Relaxed structures: I4/mmm Gd2BiO2(103) on Fm-3m HfN(100)

3 cells of Gd2BiO2(103) on 10 of HfN(100), with [3-1-1] along [010]; the film is strained by −0.1% and −1.8% in the plane and +1.2% along its normal. The learned potential PET-MAD placed the film on the substrate, for up to three pairs of terminations. DFT then relaxed up to 6 Å on each side of the interface, with the rest of the substrate held and the rest of the film rigid, and the same atoms of each slab alone.

The interface (12 Bi, 24 Gd, 60 Hf, 60 N and 24 O atoms), relaxed in r2SCAN+rVV10:
180
Lattice="-6.3839 6.3839 0 -9.5759 -6.3839 0 0 0 38.4" pbc="T T F"
N -12.761 -3.192 7.267
N -9.569 -3.192 7.267
N -6.377 -3.192 7.267
N -15.953 0 7.267
N -12.761 0 7.267
N -9.569 0 7.267
N -6.377 0 7.267
N -3.185 0 7.267
N -9.569 3.192 7.267
N -6.377 3.192 7.267
Hf -11.167 -4.788 7.469
Hf -7.975 -4.788 7.469
Hf -14.359 -1.596 7.469
Hf -11.167 -1.596 7.469
Hf -7.975 -1.596 7.469
Hf -4.783 -1.596 7.469
Hf -11.167 1.596 7.469
Hf -7.975 1.596 7.469
Hf -4.783 1.596 7.469
Hf -7.975 4.788 7.469
N -11.168 -4.788 9.607
N -7.976 -4.788 9.607
Hf -9.574 -3.193 9.628
Hf -6.382 -3.193 9.628
N -14.36 -1.597 9.607
N -11.168 -1.597 9.607
N -7.976 -1.597 9.607
N -4.784 -1.597 9.607
Hf -12.766 -0.001 9.628
Hf -9.574 -0.001 9.628
Hf -6.382 -0.001 9.628
Hf -3.19 -0.001 9.628
N -11.168 1.595 9.607
N -7.976 1.595 9.607
N -4.784 1.595 9.607
Hf -9.574 3.191 9.628
Hf -6.382 3.191 9.628
Hf -3.19 3.191 9.628
N -7.976 4.787 9.607
Hf -6.382 6.383 9.628
Hf -7.98 -4.788 11.88
N -9.576 -3.192 11.88
N -6.384 -3.192 11.88
Hf -11.172 -1.596 11.88
Hf -7.98 -1.596 11.88
Hf -4.788 -1.596 11.88
N -12.768 0 11.88
N -9.576 0 11.88
N -6.384 0 11.88
N -3.192 0 11.88
N 0 0 11.88
Hf -11.172 1.596 11.88
Hf -7.98 1.596 11.88
Hf -4.788 1.596 11.88
Hf -1.596 1.596 11.88
N -9.576 3.192 11.88
N -6.384 3.192 11.88
N -3.192 3.192 11.88
Hf -7.98 4.788 11.88
Hf -4.788 4.788 11.88
N -7.972 -4.787 14.059
N -11.168 -1.585 14.088
N -7.988 -1.59 14.081
N -4.784 -1.592 14.068
N -11.173 1.591 14.091
N -7.976 1.6 14.084
N -4.792 1.603 14.089
N -1.6 1.597 14.065
N -7.982 4.793 14.069
N -4.785 4.783 14.085
Hf -9.572 -6.376 14.153
Hf -9.568 -3.193 14.171
Hf -6.384 -3.187 14.155
Hf -12.77 0.005 14.177
Hf -9.567 0.004 14.175
Hf -6.386 0.004 14.172
Hf -3.197 0.012 14.164
Hf -9.587 3.19 14.169
Hf -6.379 3.189 14.177
Hf -3.193 3.192 14.159
Hf -11.166 -4.774 16.339
Hf -7.982 -4.773 16.313
Hf -4.807 -1.583 16.343
Hf -7.999 4.793 16.338
Hf -14.358 -1.579 16.366
Hf -11.161 -1.607 16.361
Hf -7.934 -1.569 16.365
N -12.761 0.006 16.45
Hf -11.161 1.607 16.375
Hf -8.002 1.589 16.364
Hf -4.763 1.586 16.36
N -12.765 -3.183 16.468
N -9.558 -3.174 16.454
N -6.378 -3.189 16.517
N -9.579 -0.012 16.492
N -6.373 0.035 16.511
N -3.191 0.01 16.476
N -0.003 -0.001 16.47
N -9.579 3.198 16.462
N -6.389 3.194 16.457
N -7.989 -4.8 18.491
N -4.807 -1.554 18.481
Hf -6.389 3.229 18.541
N -7.988 4.767 18.549
N -11.163 -4.75 18.552
Hf -9.494 -3.234 18.573
N -11.176 -1.62 18.608
Hf -12.809 0.058 18.565
N -8.014 1.622 18.62
Hf -12.733 -3.188 18.742
N -14.367 -1.567 18.726
N -7.934 -1.572 18.655
Hf -3.143 -0.045 18.674
Hf -0.044 0.007 18.675
N -11.168 1.559 18.745
N -4.735 1.618 18.704
Hf -9.61 3.205 18.653
Hf -6.367 -3.151 18.775
Hf -9.569 -0.064 18.75
Hf -6.35 0.064 18.796
O -12.832 -3.103 20.807
O -9.71 -0.622 20.779
O -6.497 0.824 20.805
Bi -4.259 -1.949 21.46
Bi -7.723 -4.022 21.556
Gd -14.18 -1.282 21.602
Bi -1.312 0.105 21.561
Gd -4.471 1.483 21.628
Gd -10.869 -2.505 21.722
Gd -10.99 1.093 21.673
Gd -7.737 2.921 21.794
Gd -7.727 -0.643 21.916
O -12.092 -0.777 22.287
O -5.627 3.263 22.333
O -8.864 1.199 22.488
O -14.418 -0.814 23.778
O -11.235 1.361 23.854
O -7.968 3.4 23.912
Bi -5.884 0.282 24.531
Bi -2.752 2.406 24.488
Gd -9.229 -5.392 24.565
Gd -6.026 -3.229 24.593
Bi -9.292 -1.917 24.588
Gd -2.795 -1.155 24.579
Gd -12.37 -0.42 24.584
Gd -5.904 3.793 24.64
Gd -9.165 1.66 24.704
O -13.542 1.361 25.314
O -10.328 3.475 25.339
O -7.11 5.586 25.34
O -9.495 -4.937 26.81
O -6.303 -2.809 26.81
O -3.111 -0.681 26.81
Gd -7.425 -4.585 27.54
Gd -10.648 -3.187 27.509
Gd -4.233 -2.457 27.54
Gd -7.456 -1.059 27.509
Gd -1.041 -0.329 27.54
Gd -4.264 1.069 27.509
Bi -13.823 -1.76 27.597
Bi -10.631 0.368 27.597
Bi -7.439 2.496 27.597
O -8.593 -2.813 28.252
O -5.401 -0.685 28.252
O -2.209 1.443 28.252
O -10.847 -2.882 29.747
O -7.655 -0.754 29.747
O -4.463 1.374 29.747
Gd -8.787 -2.514 30.393
Gd -5.595 -0.386 30.393
Gd -2.403 1.742 30.393
Bi -15.106 0.281 30.478
Bi -11.914 2.409 30.478
Bi -8.722 4.537 30.478
Gd -11.97 -1.194 30.574
Gd -8.778 0.934 30.574
Gd -5.586 3.062 30.574
O -9.916 -0.816 31.277
O -6.724 1.312 31.277
O -3.532 3.44 31.277

The strained slab of I4/mmm Gd2BiO2(103) alone (12 Bi, 24 Gd and 24 O atoms), relaxed in r2SCAN+rVV10:
60
Lattice="-6.3839 6.3839 0 -9.5759 -6.3839 0 0 0 24" pbc="T T F"
O -13.045 -2.857 6.702
O -9.857 -0.711 6.696
O -6.664 1.413 6.701
Bi -7.882 -4.026 7.447
Gd -10.971 -2.494 7.398
Bi -4.632 -1.847 7.448
Gd -7.785 -0.362 7.399
Bi -1.369 0.324 7.443
Gd -4.588 1.754 7.404
Gd -14.195 -1.118 7.584
Gd -11.017 1.022 7.571
Gd -7.816 3.155 7.576
O -12.11 -0.781 8.272
O -8.928 1.355 8.262
O -5.729 3.465 8.277
O -14.411 -0.782 9.768
O -11.229 1.361 9.751
O -8.034 3.488 9.756
Gd -9.214 -5.364 10.463
Gd -6.029 -3.226 10.458
Bi -9.207 -1.801 10.46
Gd -2.833 -1.098 10.459
Gd -12.353 -0.403 10.508
Bi -6.035 0.316 10.466
Gd -9.171 1.726 10.5
Bi -2.809 2.456 10.458
Gd -5.972 3.847 10.51
O -13.52 1.368 11.245
O -10.334 3.499 11.242
O -7.139 5.617 11.248
O -9.473 -4.947 12.715
O -6.281 -2.819 12.715
O -3.089 -0.691 12.715
Gd -7.403 -4.596 13.445
Gd -10.626 -3.198 13.415
Gd -4.211 -2.468 13.445
Gd -7.434 -1.07 13.415
Gd -1.019 -0.34 13.445
Gd -4.242 1.058 13.415
Bi -13.801 -1.771 13.502
Bi -10.609 0.357 13.502
Bi -7.417 2.485 13.502
O -8.571 -2.824 14.157
O -5.379 -0.696 14.157
O -2.187 1.432 14.157
O -10.825 -2.893 15.652
O -7.633 -0.765 15.652
O -4.441 1.363 15.652
Gd -8.765 -2.525 16.298
Gd -5.573 -0.396 16.298
Gd -2.381 1.732 16.298
Bi -15.084 0.27 16.384
Bi -11.892 2.398 16.384
Bi -8.7 4.526 16.384
Gd -11.948 -1.204 16.48
Gd -8.756 0.924 16.48
Gd -5.564 3.052 16.48
O -9.894 -0.827 17.182
O -6.702 1.301 17.182
O -3.51 3.429 17.182
